Relaxed surfaces of Sr2Ti6O13 (C2/m)

Miller indices refer to the conventional cell with roughly a = 15.2 Å, b = 3.8 Å, c = 9.2 Å, beta = 99.2°. A slab's termination, or an adsorbate's site, needn't be the most stable one. Unless it was free, the lattice is the bulk crystal's, which may come from another functional.

A (110) slab (52 O, 8 Sr and 24 Ti atoms), relaxed in r2SCAN+U:
84
Lattice="7.6635 0 0 -1.2782 9.0216 0 0 0 30.8192" pbc="T T F"
Sr 6.047 2.154 8.126
O 1 1.261 8.363
O 3.985 0.777 8.54
O 4.037 3.494 8.531
O 2.149 6.632 8.748
Ti 2.595 2.105 8.818
O 1.57 3.844 8.796
Ti 3.216 5.112 9.154
Ti 3.44 8.075 9.206
O 4.541 6.344 9.376
O 6.396 0.145 9.7
Ti 0.397 0.715 10.13
O 7.032 2.662 10.204
O -0.035 8.153 10.428
Ti 0.655 3.938 10.466
O -0.171 5.48 10.492
O 2.194 1.957 10.587
Ti 1.316 6.9 10.623
O 2.537 5.01 10.913
O 3.029 7.995 11.101
Sr 5.699 6.843 11.59
Sr 5.188 1.671 11.7
O 0.135 0.887 12.099
O 0.855 3.645 12.438
Ti 1.881 1.819 12.606
O 1.339 6.574 12.631
Ti 2.601 4.796 12.926
O 3.202 0.568 13.018
O 3.427 3.215 13.029
Ti 2.743 7.901 13.057
O 3.848 6.106 13.215
O 4.419 8.76 13.421
O 6.202 2.424 13.831
Ti 7.299 0.582 13.974
O 6.682 5.301 14.049
Ti -0.201 3.694 14.168
O -0.784 7.967 14.166
O 1.07 1.935 14.422
Ti 0.525 6.685 14.44
O 1.609 4.831 14.654
O 2.292 7.678 14.942
Sr 4.183 1.661 15.313
Sr 4.918 6.659 15.506
O 6.809 0.643 15.877
O -0.172 3.49 16.165
Ti 0.912 1.635 16.38
O 0.367 6.386 16.397
O 2.222 0.353 16.654
Ti 1.639 4.626 16.652
O 2.419 3.02 16.77
Ti 1.802 7.739 16.845
O 2.899 5.897 16.988
O 3.404 8.582 17.399
O 5.253 2.215 17.604
Ti 6.358 0.419 17.762
O 5.674 5.106 17.79
O 5.899 7.753 17.801
Ti 6.5 3.524 17.893
O 0.099 1.746 18.188
Ti -0.444 6.502 18.213
O 0.583 4.675 18.381
O 1.302 7.433 18.72
Sr 3.912 6.65 19.119
Sr 3.402 1.478 19.229
O 6.072 0.326 19.718
O 6.564 3.31 19.906
Ti 0.121 1.42 20.196
O -0.757 6.364 20.232
O 1.608 2.841 20.327
O 1.472 0.168 20.391
Ti 0.782 4.382 20.353
O 2.069 5.658 20.615
Ti 1.041 7.605 20.689
O 2.705 8.176 21.12
O 4.56 1.976 21.443
Ti 5.661 0.246 21.613
Ti 5.885 3.209 21.665
O -0.133 4.476 22.023
Ti 6.506 6.215 22.001
O 6.952 1.688 22.071
O 5.064 4.827 22.289
O 5.116 7.544 22.279
O 0.438 7.059 22.456
Sr 3.053 6.167 22.693

A (20-1) slab (52 O, 8 Sr and 24 Ti atoms), relaxed in r2SCAN+U:
84
Lattice="7.7878 0 0 1.9475 10.8797 0 0 0 26.6507" pbc="T T F"
O 3.892 7.205 7.757
O 7.786 7.206 7.757
O 3.892 1.479 7.992
O 7.786 1.479 7.992
Sr 1.944 5.768 8.518
Sr 5.84 5.768 8.518
Ti 1.945 10.568 8.572
Ti 5.838 10.568 8.572
O 3.892 10.226 8.786
O 7.786 10.226 8.787
O 3.892 4.233 9.125
O 7.786 4.233 9.124
Ti 3.892 8.261 9.145
Ti 7.786 8.262 9.146
O 1.945 8.554 9.223
O 5.838 8.554 9.224
Ti 3.892 2.459 9.502
Ti 7.786 2.459 9.502
O 1.945 2.223 10.005
O 5.839 2.223 10.005
O 3.891 0.433 10.439
O 7.785 0.433 10.439
O 3.892 6.793 10.358
O 7.786 6.792 10.357
Ti 1.944 0.167 10.928
Ti 5.837 0.166 10.928
O 1.946 4.957 11.068
O 5.839 4.958 11.068
Ti 3.892 5.104 11.208
Ti 7.787 5.105 11.209
O 3.891 9.33 11.371
O 7.785 9.329 11.37
O 3.892 3.112 11.554
O 7.786 3.112 11.554
Ti 1.945 3.074 11.942
Ti 5.839 3.074 11.942
Sr 1.949 7.898 12.193
Sr 5.835 7.898 12.193
O 1.944 1.097 12.485
O 5.838 1.097 12.485
O 3.893 5.888 12.873
O 7.788 5.888 12.873
O 1.946 3.424 13.778
O 5.841 3.424 13.778
O 3.896 8.215 14.165
O 7.79 8.215 14.166
Sr 3.899 1.414 14.458
Sr 7.785 1.415 14.457
Ti 3.895 6.238 14.709
Ti 7.789 6.238 14.708
O 1.948 6.2 15.097
O 5.842 6.201 15.096
O 3.897 10.863 15.281
O 7.791 10.862 15.279
Ti 1.947 4.208 15.441
Ti 5.841 4.208 15.442
O 3.895 4.355 15.583
O 7.788 4.355 15.583
Ti 3.897 9.146 15.722
Ti 7.79 9.145 15.723
O 1.949 8.88 16.211
O 5.843 8.879 16.211
O 1.948 2.521 16.294
O 5.842 2.519 16.293
O 3.895 7.09 16.646
O 7.789 7.09 16.646
Ti 1.948 6.853 17.149
Ti 5.842 6.853 17.149
O 3.895 0.758 17.427
O 7.789 0.758 17.427
Ti 1.948 1.05 17.504
Ti 5.842 1.051 17.506
O 1.948 5.079 17.527
O 5.842 5.079 17.526
O 3.896 9.966 17.864
O 7.79 9.966 17.865
Sr 3.894 3.544 18.133
Sr 7.79 3.544 18.133
Ti 1.949 9.624 18.079
Ti 5.843 9.624 18.079
O 1.948 7.833 18.659
O 5.842 7.833 18.659
O 1.948 2.107 18.893
O 5.842 2.108 18.894

A (310) slab (52 O, 8 Sr and 24 Ti atoms, net moment 2 μB), relaxed in r2SCAN+U with the first 35 atoms held:
84
Lattice="9.1117 0 0 -1.075 9.3748 0 0 0 28.3637" pbc="T T F"
Ti 6.532 2.806 11.947
O 1.764 2.71 12.023
Ti 7.401 5.561 12.241
Sr 5.916 8.72 12.214
O 2.651 5.516 12.277
O 0.053 5.049 12.648
Ti 4.348 5.063 12.638
Ti 3.688 1.886 12.679
O 7.983 1.9 12.67
O 5.386 1.433 13.041
Ti 0.635 1.388 13.077
Sr 1.045 7.604 13.103
O 6.273 4.239 13.294
Ti 1.505 4.143 13.371
O 2.59 0.743 13.59
O 7.267 6.739 13.792
O 3.497 3.501 13.882
O 0 0 14.182
O 4.54 5.874 14.482
O 0.77 2.636 14.572
O 5.447 8.632 14.774
Ti 6.532 5.232 14.993
O 1.764 5.136 15.069
Sr 6.991 1.77 15.26
O 2.651 7.942 15.323
Ti 7.402 7.987 15.287
Ti 3.688 4.312 15.725
O 7.983 4.326 15.716
O 0.053 7.475 15.694
Ti 4.348 7.489 15.684
Sr 2.12 0.655 16.149
Ti 0.635 3.814 16.123
O 5.386 3.859 16.087
O 6.273 6.665 16.34
Ti 1.505 6.569 16.417
O 7.19 1.852 7.85
O 8.055 4.928 8.362
O 4.536 1.131 8.488
O 5.462 3.889 8.814
Ti 6.461 0.573 8.859
O 1.817 0.453 8.959
Ti 7.439 3.424 8.954
O 6.862 8.726 9.221
Sr 5.987 6.31 9.329
O 4.185 8.284 9.444
O 2.65 3.211 9.453
Ti 4.383 2.692 9.588
Ti 2.523 9.078 9.564
O -0.001 2.734 9.724
Ti -0.476 8.507 9.926
Sr 0.906 5.144 10.104
O 1.383 7.652 10.084
Ti 1.466 1.854 10.178
O 6.338 1.634 10.318
O 7.213 4.286 10.778
O 3.537 0.986 10.911
O 7.961 6.952 11.058
O 0.725 0.328 11.428
O 4.559 3.422 11.47
O 5.401 6.26 11.753
O 2.656 3.081 16.586
O 3.453 5.932 16.911
O 7.348 9.07 16.915
O 0.064 2.452 17.307
O 4.565 8.315 17.487
O 0.779 5.019 17.601
O 6.55 1.721 17.857
Sr 6.946 4.27 18.048
O 1.667 7.859 18.023
Ti 6.584 7.569 18.177
Ti 8.617 0.96 18.393
Ti 5.65 0.392 18.748
O 7.974 6.508 18.827
Ti 3.715 6.724 18.804
Sr 2.356 3.169 18.946
O 1.371 0.847 18.992
O 5.345 6.079 18.993
O 4.042 1.284 19.166
Ti 0.717 6.494 19.173
O 6.291 9.215 19.419
Ti 1.721 9.032 19.519
O 2.461 5.616 19.59
O 3.573 8.297 19.823
O 0.91 7.901 20.588

A (110) slab (52 O, 8 Sr and 24 Ti atoms), relaxed in r2SCAN+U:
84
Lattice="7.6635 0 0 -1.2782 9.0216 0 0 0 30.0883" pbc="T T F"
O 2.307 0.884 8.05
Sr 0.318 7.091 8.105
O 2.741 3.982 8.33
Ti 3.842 2.06 8.432
O 5.6 6.335 8.433
O 5.181 0.632 8.47
O 3.112 6.797 8.506
Ti 4.292 5.02 8.833
O 5.197 3.446 8.886
Ti 4.592 8.061 8.933
O 6.411 8.74 9.272
Ti 1.443 0.873 9.661
O 0.497 2.612 9.699
Ti 1.739 3.904 9.988
O 0.932 5.556 9.972
O 3.013 2.153 10.228
O 1.164 8.218 10.162
Ti 2.462 6.971 10.363
O 3.616 5.114 10.573
O 4.238 7.923 10.764
Sr 6.083 1.993 10.988
Sr -0.763 7.086 11.619
O 1.118 0.89 11.706
O 1.839 3.766 12.033
Ti 2.846 1.888 12.207
O 2.335 6.641 12.31
O 4.21 0.632 12.506
Ti 3.609 4.881 12.597
O 4.406 3.281 12.669
Ti 3.777 7.998 12.744
O 4.853 6.179 12.937
O 5.419 8.835 13.137
O 7.219 2.549 13.375
Ti 0.616 0.756 13.555
O 0.025 5.451 13.638
Ti 0.802 3.839 13.756
O 0.242 8.108 13.798
O 2.079 2.075 14.034
Ti 1.544 6.829 14.106
O 2.604 4.946 14.315
O 3.283 7.823 14.597
Sr 5.186 1.767 14.815
Sr 5.894 6.834 15.273
O 0.133 0.778 15.491
O 0.813 3.655 15.774
Ti 1.872 1.772 15.982
O 1.337 6.526 16.055
O 3.175 0.493 16.29
Ti 2.614 4.762 16.332
O 3.392 3.15 16.451
Ti 2.8 7.845 16.534
O 3.861 6.052 16.713
O 4.383 8.788 16.951
O 6.227 2.422 17.151
Ti 7.303 0.603 17.344
O 6.674 5.32 17.419
Ti -0.192 3.72 17.492
O -0.793 7.969 17.583
O 1.081 1.96 17.778
Ti 0.57 6.713 17.881
O 1.577 4.835 18.056
O 2.299 7.711 18.382
Sr 4.18 1.515 18.469
Sr 4.996 6.608 19.1
O 6.842 0.678 19.324
O -0.2 3.487 19.516
Ti 0.955 1.63 19.726
O 2.252 0.383 19.926
O 0.403 6.448 19.86
O 2.484 3.045 20.116
Ti 1.678 4.697 20.1
O 2.92 5.989 20.389
Ti 1.973 7.728 20.427
O 3.39 8.883 20.816
Ti 6.488 0.54 21.155
O 5.883 5.155 21.203
Ti 6.788 3.581 21.255
O 0.305 1.804 21.583
O 5.899 7.969 21.618
O 5.48 2.266 21.655
Ti -0.426 6.541 21.656
O 0.675 4.619 21.758
Sr 3.098 1.51 21.984
O 1.11 7.717 22.038

A (100) slab (104 O, 16 Sr and 48 Ti atoms), relaxed in r2SCAN+U:
168
Lattice="7.7878 0 0 -0.0001 18.2233 0 0 0 30.067" pbc="T T F"
O 7.774 0.539 7.865
O 3.923 0.551 7.877
O 0.012 6.586 8.747
O 0.007 15.759 8.672
O 3.897 15.764 8.659
Sr 1.947 1.948 8.799
Sr 5.861 1.944 8.811
O 3.905 6.603 8.781
Sr 1.916 11.435 8.907
Sr 5.873 11.482 8.897
Ti 0.029 17.629 9.177
Ti 3.879 17.619 9.172
Ti 7.743 8.367 9.442
O 5.872 8.553 9.428
O 3.882 12.943 9.425
O 0.026 3.691 9.52
O 3.88 3.685 9.547
O 0.016 12.933 9.465
Ti 3.946 8.353 9.551
O 1.957 17.633 9.596
O 5.844 17.619 9.672
O 1.95 8.5 9.751
O 3.909 10.353 9.869
O 7.777 10.341 9.994
Ti 0.023 5.402 10.094
Ti 3.885 5.405 10.117
Ti 0.002 14.68 10.071
Ti 3.897 14.674 10.056
O 0.02 1.082 10.38
O 3.891 1.103 10.391
O 1.95 14.808 10.644
O 5.843 14.771 10.616
O 1.956 5.627 10.66
O 5.848 5.646 10.651
O 0.058 7.393 11.241
Ti 3.896 11.705 11.245
O 3.953 16.511 11.19
O 7.734 16.499 11.201
O 3.853 7.4 11.293
Ti 0.002 11.696 11.309
Ti 0.013 2.561 11.378
Ti 3.918 2.57 11.368
Ti 5.855 7.622 11.39
Ti 5.843 16.775 11.424
O 5.829 2.849 11.499
Ti 1.937 7.644 11.456
O 1.948 11.904 11.47
O 5.843 11.942 11.458
Ti 1.95 16.782 11.461
O 1.981 2.822 11.573
O 0.009 4.594 12.113
O 3.903 4.615 12.117
O 0.001 13.665 12.092
O 3.897 13.658 12.059
O 5.868 9.118 12.467
Ti 1.953 4.795 12.636
Ti 5.853 4.819 12.623
O 1.927 9.057 12.605
Ti 1.953 13.902 12.58
Ti 5.838 13.883 12.57
O 5.849 18.134 12.648
O 1.943 18.15 12.758
O 3.892 10.93 13.123
O 3.866 1.893 13.235
O 1.943 6.49 13.218
O 5.862 6.509 13.201
Ti 5.839 10.825 13.236
O 0.007 10.949 13.218
O 1.955 15.541 13.245
O 5.835 15.567 13.179
Ti 1.92 1.719 13.31
Ti 5.834 1.745 13.251
O 0.012 1.858 13.326
Ti 1.958 10.844 13.307
O 1.963 12.755 14.032
O 5.828 12.751 14.021
O 1.942 3.703 14.088
O 5.836 3.678 14.057
Sr 3.908 8.09 14.307
Sr 7.783 8.075 14.305
Sr 7.781 17.141 14.298
Sr 3.894 17.166 14.294
O 5.779 10.089 14.938
O 2.019 10.203 15.002
O 5.767 1.059 15.065
O 2.008 1.172 15.129
Sr 0.003 3.187 15.762
Sr 3.879 3.172 15.76
Sr 0.005 12.344 15.769
Sr 3.892 12.319 15.773
O 1.95 7.584 16.01
O 5.844 7.559 15.979
O 1.958 16.734 16.046
O 5.823 16.73 16.035
O 7.774 9.403 16.741
O 7.779 0.313 16.849
Ti 1.947 0.436 16.831
Ti 5.828 0.418 16.76
O 5.843 4.771 16.849
O 3.92 9.369 16.832
Ti 1.953 9.517 16.816
Ti 5.867 9.543 16.757
O 5.831 13.944 16.822
O 3.894 0.332 16.944
O 1.924 4.753 16.866
O 1.951 13.918 16.888
O 5.843 11.335 17.309
Ti 1.933 6.443 17.444
Ti 5.833 6.467 17.431
O 1.937 11.351 17.419
O 5.86 2.204 17.462
Ti 1.948 15.602 17.497
Ti 5.834 15.584 17.487
O 1.919 2.144 17.6
O 3.883 6.647 17.95
O 7.777 6.667 17.954
O 3.89 15.827 18.008
O 7.786 15.82 17.975
O 5.806 8.439 18.494
Ti 5.849 3.618 18.611
O 1.957 8.413 18.568
Ti 1.943 12.71 18.643
Ti 5.836 12.703 18.606
O 1.943 17.543 18.609
O 5.838 17.581 18.597
Ti 1.931 3.64 18.677
Ti 3.868 8.692 18.699
Ti 7.773 8.701 18.689
O 3.933 3.862 18.774
O 7.728 3.869 18.826
Ti 3.891 17.78 18.822
Ti 7.785 17.79 18.758
O 0.052 12.986 18.866
O 3.833 12.974 18.877
O 1.938 5.616 19.416
O 5.83 5.635 19.407
O 5.836 14.677 19.423
O 1.944 14.714 19.451
O 3.896 10.159 19.676
O 7.766 10.18 19.687
Ti 3.902 5.857 19.95
Ti 7.763 5.86 19.973
Ti 3.889 14.811 20.011
Ti 7.784 14.805 19.996
O 0.009 0.921 20.073
O 3.877 0.909 20.198
O 5.836 2.762 20.316
O 1.942 11.867 20.395
Ti 3.84 2.909 20.516
O 3.907 7.577 20.519
O 7.761 7.571 20.547
O 5.829 11.852 20.471
O 1.914 2.709 20.639
Ti 0.043 2.895 20.624
O 3.904 16.542 20.642
O 7.77 16.552 20.602
Ti 3.907 11.866 20.895
Ti 7.757 11.856 20.89
Sr 1.913 18.003 21.17
Sr 5.871 18.05 21.16
O 3.881 4.658 21.286
O 7.775 4.676 21.32
Sr 1.926 9.318 21.256
Sr 5.839 9.314 21.268
O 3.889 13.721 21.408
O 7.779 13.727 21.395
O 0.012 10.722 22.202
O 3.864 10.711 22.19

A (11-2) slab (52 O, 8 Sr and 24 Ti atoms), relaxed in r2SCAN+U with the first 36 atoms held:
84
Lattice="7.6635 0 0 -3.2574 11.5353 0 0 0 28.1424" pbc="T T F"
Ti 0.537 10.569 11.703
O 2.079 4.609 11.827
Ti 2.616 8.117 11.784
O 0.825 6.938 12.122
O -0.982 9.234 12.258
Ti 0.619 3.306 12.378
O 6.674 2.349 12.6
Sr 5.199 4.922 12.626
Sr -2.772 11.312 12.573
Ti 5.066 1.393 12.821
O 3.409 7 12.942
O 1.602 9.296 13.077
O 3.606 0.09 13.372
Ti -0.189 8.117 13.415
Ti 1.89 5.665 13.496
O 1.492 2.16 13.587
O 0.148 4.593 13.767
O -1.434 6.899 13.97
O 6.128 0.15 14.172
O 4.546 2.455 14.375
Ti 2.805 1.383 14.646
O 3.202 4.889 14.556
Ti 1.626 10.466 14.727
O 1.089 6.958 14.771
O -0.165 9.288 15.065
O 1.286 0.049 15.201
Ti -0.371 5.655 15.321
Sr -0.505 2.126 15.516
O 5.684 4.699 15.543
Sr 4.21 7.272 15.569
Ti 4.076 3.743 15.765
O 2.419 9.349 15.885
O 3.87 0.11 16.02
O 2.616 2.439 16.315
Ti 0.9 8.015 16.439
Ti -1.179 10.467 16.359
O 4.362 6.491 7.823
O -0.101 9.349 8.047
O 2.86 9.41 8.346
Sr -2.187 8.359 8.818
Ti 1.192 8.522 8.776
O 2.938 1.983 8.894
Ti 3.448 5.665 9.025
O 7.497 0.346 9.15
O 1.814 4.64 9.21
O 0.056 7.002 9.328
Ti 1.637 0.94 9.552
Ti 3.083 10.51 9.82
Sr 6.101 2.552 9.954
O 4.436 4.491 10.01
O 2.653 6.989 10.042
O 1.419 9.386 10.403
Ti 2.821 3.244 10.457
Ti 0.825 5.786 10.456
O -0.913 11.293 10.671
O 1.044 2.209 10.771
O 4.072 9.5 10.887
O -0.432 4.556 11.025
O 5.518 0.175 11.215
O 4.118 2.491 11.632
O 0.577 4.558 16.51
O -0.823 6.873 16.928
O 5.127 2.492 17.118
O 5.029 9.084 17.256
O 3.65 4.84 17.371
O 2.35 7.29 17.471
Ti 3.87 1.263 17.686
Ti 1.873 3.805 17.685
O 0.018 9.198 17.74
O 2.042 0.06 18.1
O 0.259 2.557 18.132
Sr 6.257 4.496 18.189
Ti -1.646 8.074 18.322
Ti 3.057 6.108 18.59
O 4.639 0.047 18.815
O 2.881 2.408 18.933
O 4.861 6.702 18.992
Ti 1.247 1.383 19.117
O 1.757 5.065 19.248
Sr 3.624 10.225 19.325
Ti 0.245 10.062 19.366
O -1.423 9.174 19.796
O 1.538 9.235 20.096
O 0.332 0.557 20.319

A (11-1) slab (78 O, 12 Sr and 36 Ti atoms), relaxed in r2SCAN+U:
126
Lattice="11.0526 0 0 -3.5703 13.3757 0 0 0 27.7193" pbc="T T F"
O 4.37 1.428 8.041
O 8.112 8.116 8.041
O 6.744 5.58 8.504
Ti 8.406 6.517 8.527
O -0.568 12.268 8.504
Ti 1.095 13.205 8.527
O 6.639 0.211 8.642
O -0.672 6.899 8.642
Sr 5.889 2.58 9.548
O 9.363 4.649 9.486
Sr -1.422 9.268 9.548
O 2.052 11.337 9.486
Ti 0.131 5.58 9.596
Ti 3.872 12.268 9.596
O 1.893 6.075 9.689
O 5.634 12.763 9.69
O 4.41 5.27 10.095
O -2.901 11.958 10.095
O 0.934 3.778 10.15
Ti 6.124 5.841 10.226
O 4.675 10.466 10.15
Ti -1.187 12.529 10.226
O 4.317 0.043 10.363
O 8.058 6.731 10.363
Ti 2.716 4.4 10.479
Ti 6.457 11.088 10.479
O 3.742 2.841 10.954
O 7.483 9.528 10.954
O 6.9 4.401 11.118
O -0.411 11.089 11.118
Ti 8.782 4.857 11.229
Ti 1.471 11.544 11.229
Sr 10.391 0.929 11.339
Sr 3.079 7.617 11.339
O -0.379 5.863 11.381
O 3.362 12.551 11.381
O 2.051 0.367 11.688
O 5.792 7.055 11.688
Ti 3.924 1.224 11.911
Ti 7.666 7.912 11.911
O 9.543 3.466 12.055
O 2.232 10.153 12.055
O 5.959 1.794 12.176
Ti 0.535 4.055 12.164
O 2.387 4.984 12.169
O -1.352 8.482 12.176
Ti 4.276 10.743 12.164
O 6.128 11.672 12.169
O 0.713 2.434 12.912
O 8.558 6.126 12.862
O 4.454 9.122 12.912
O 1.247 12.813 12.862
Ti 6.767 0.41 12.997
Ti -0.544 7.098 12.997
O 8.526 0.843 13.143
O 1.215 7.531 13.143
Sr 5.104 4.047 13.176
Sr -2.207 10.735 13.176
Ti 1.655 0.899 13.677
Ti 5.396 7.587 13.677
O 3.555 1.581 13.849
O 7.296 8.269 13.849
O 0 0 13.86
O 0.187 5.107 13.87
O 3.741 6.688 13.86
O 3.928 11.794 13.87
Ti 2.086 5.789 14.042
Ti 5.827 12.476 14.042
Sr 9.689 2.641 14.543
Sr 2.378 9.329 14.543
O 6.267 5.845 14.576
O -1.044 12.533 14.576
Ti 8.027 6.277 14.722
Ti 0.715 12.965 14.722
O 3.029 4.253 14.807
O 6.77 10.941 14.807
O 6.236 0.562 14.857
O -1.076 7.25 14.857
O 1.354 1.704 15.55
O 8.834 4.894 15.543
O 5.095 8.392 15.55
O 1.523 11.582 15.543
Ti 3.206 2.633 15.555
Ti 6.947 9.32 15.555
O 5.25 3.222 15.665
O -2.061 9.91 15.665
Ti -0.183 5.464 15.809
Ti 3.558 12.152 15.809
O 1.69 6.321 16.031
O 5.431 13.009 16.031
O 4.12 0.824 16.339
O 7.861 7.512 16.339
Sr 4.403 5.758 16.38
Sr -2.909 12.446 16.38
Ti 6.012 1.831 16.49
Ti -1.3 8.519 16.49
O 7.894 2.287 16.601
O 0.582 8.975 16.601
O -0.001 3.847 16.766
O 3.74 10.535 16.766
Ti 1.025 2.288 17.24
Ti 4.767 8.976 17.24
O -0.576 6.645 17.357
O 3.165 13.333 17.357
Ti 8.67 0.847 17.494
Ti 1.358 7.534 17.494
O 10.384 1.418 17.624
O 2.808 2.909 17.569
O 3.072 8.106 17.624
O 6.549 9.597 17.569
O 1.848 0.613 18.03
O 5.589 7.301 18.03
Ti 3.61 1.108 18.123
Ti 7.351 7.796 18.123
O 5.431 2.039 18.233
Sr 8.905 4.108 18.171
O -1.881 8.726 18.233
Sr 1.593 10.796 18.171
O 8.154 6.477 19.078
O 0.843 13.165 19.078
Ti 6.388 0.171 19.193
O 8.05 1.108 19.216
Ti -0.924 6.859 19.193
O 0.738 7.796 19.216
O -0.629 5.26 19.679
O 3.112 11.948 19.678

A (100) slab (52 O, 8 Sr and 24 Ti atoms), relaxed in r2SCAN+U with the first 28 atoms held:
84
Lattice="7.7878 0 0 -0.0001 9.1117 0 0 0 29.3539" pbc="T T F"
O 0 4.572 12.108
O 3.894 4.572 12.108
Ti 1.947 4.763 12.622
Ti 5.841 4.763 12.622
O 1.945 9.058 12.605
O 5.839 9.058 12.605
O 3.893 1.845 13.214
O 7.787 1.845 13.214
O 1.946 6.461 13.202
O 5.84 6.461 13.202
Ti 1.946 1.71 13.26
Ti 5.84 1.71 13.26
O 1.946 3.665 14.084
O 5.84 3.665 14.084
Sr 0 8.066 14.32
Sr 3.893 8.066 14.32
O 1.946 1.075 15.033
O 5.84 1.075 15.033
Sr 3.893 3.195 15.746
Sr 7.787 3.195 15.746
O 1.946 7.597 15.983
O 5.84 7.597 15.983
Ti 1.947 0.44 16.807
Ti 5.841 0.44 16.807
O 0 0.305 16.853
O 3.894 0.305 16.853
O 1.946 4.801 16.865
O 5.84 4.801 16.865
O 3.893 0.43 7.85
O -0.001 0.431 7.85
O -0.001 6.589 8.739
O 3.893 6.589 8.739
Sr 1.947 1.927 8.769
Sr 5.84 1.927 8.769
Ti -0.001 8.452 9.188
Ti 3.893 8.452 9.188
O -0.001 3.709 9.51
O 3.893 3.71 9.51
O 1.946 8.423 9.714
O 5.84 8.423 9.714
Ti -0.001 5.432 10.093
Ti 3.893 5.432 10.093
O -0.001 1.083 10.307
O 3.893 1.083 10.306
O 1.946 5.659 10.667
O 5.84 5.659 10.667
Ti -0.001 2.559 11.318
Ti 3.893 2.559 11.318
O -0.001 7.408 11.28
O 3.893 7.408 11.28
O 1.946 2.847 11.537
O 5.84 2.847 11.537
Ti 1.946 7.614 11.469
Ti 5.84 7.614 11.469
Ti 1.944 6.473 17.449
Ti 5.838 6.473 17.449
O 1.953 2.195 17.476
O 5.847 2.195 17.476
O 3.892 6.699 17.97
O 7.785 6.699 17.97
O 1.938 8.452 18.557
O 5.832 8.452 18.557
Ti 1.96 3.612 18.678
Ti 5.854 3.612 18.678
Ti 3.884 8.709 18.725
Ti 7.778 8.709 18.726
O 0.018 3.892 18.883
O 3.912 3.892 18.883
O 1.952 5.638 19.434
O 5.846 5.638 19.434
O 3.869 1.026 19.881
O 7.764 1.026 19.882
Ti 0.005 5.85 19.98
Ti 3.898 5.85 19.98
O 1.93 2.745 20.628
O 5.823 2.745 20.627
O 3.888 7.567 20.581
O 7.783 7.568 20.581
Ti 3.813 2.98 20.692
Ti 7.707 2.979 20.691
Sr 1.922 0.103 21.089
Sr 5.814 0.104 21.089
O 3.887 4.741 21.388
O 7.781 4.741 21.388
